Relaxed structures: I4/mmm Ba2ZrS4(001) on Pnma Ca2Si(001)

3 cells of Ba2ZrS4(001) on 2 of Ca2Si(001), with [010] along [010]; the film is strained by +2.0% and −3.0% in the plane and +0.5% along its normal. The learned potential PET-MAD placed the film on the substrate, for up to three pairs of terminations. DFT then relaxed up to 6 Å on each side of the interface, with the rest of the substrate held and the rest of the film rigid, and the same atoms of each slab alone.

The strained slab of I4/mmm Ba2ZrS4(001) alone (18 Ba, 36 S and 9 Zr atoms), relaxed in r2SCAN+rVV10:
63
Lattice="4.809 0 0 0 15.1796 0 0 0 34.56" pbc="T T F"
S 1.202 0.034 6.782
S 1.2 5.095 6.783
S 1.202 10.152 6.782
Ba 3.613 2.554 7.211
Ba 3.61 7.611 7.21
Ba 3.611 12.673 7.21
Zr 1.202 0.021 9.326
Zr 1.2 5.081 9.329
Zr 1.201 10.141 9.327
S 1.207 12.678 9.349
S 3.607 0.032 9.387
S 1.207 2.558 9.352
S 3.606 5.093 9.381
S 1.207 7.618 9.353
S 3.606 10.152 9.386
Ba 3.608 2.565 11.616
Ba 3.608 7.625 11.616
Ba 3.608 12.685 11.616
S 1.203 0.035 11.948
S 1.203 5.095 11.948
S 1.203 10.155 11.948
S 3.607 2.565 14.692
S 3.607 7.625 14.692
S 3.607 12.685 14.692
Ba 1.203 0.036 15.024
Ba 1.203 5.096 15.024
Ba 1.203 10.155 15.024
S 3.607 0.035 17.28
S 1.203 2.566 17.279
Zr 3.607 2.565 17.28
S 3.607 5.095 17.28
S 1.203 7.626 17.279
Zr 3.607 7.625 17.28
S 3.607 10.155 17.28
S 1.203 12.685 17.279
Zr 3.607 12.685 17.28
Ba 1.203 0.035 19.536
Ba 1.203 5.095 19.536
Ba 1.203 10.155 19.536
S 3.607 2.565 19.868
S 3.607 7.625 19.868
S 3.607 12.685 19.868
S 1.203 0.035 22.612
S 1.203 5.095 22.612
S 1.203 10.155 22.612
Ba 3.607 2.566 22.944
Ba 3.607 7.625 22.944
Ba 3.607 12.685 22.944
Zr 1.202 0.034 25.234
S 3.607 0.027 25.178
S 1.208 2.561 25.208
Zr 1.202 5.093 25.234
S 3.607 5.087 25.178
S 1.208 7.621 25.208
S 3.607 10.147 25.178
Zr 1.202 10.153 25.234
S 1.208 12.681 25.208
Ba 3.612 2.561 27.352
Ba 3.612 7.621 27.352
Ba 3.612 12.681 27.352
S 1.201 0.032 27.778
S 1.201 5.092 27.778
S 1.201 10.152 27.778
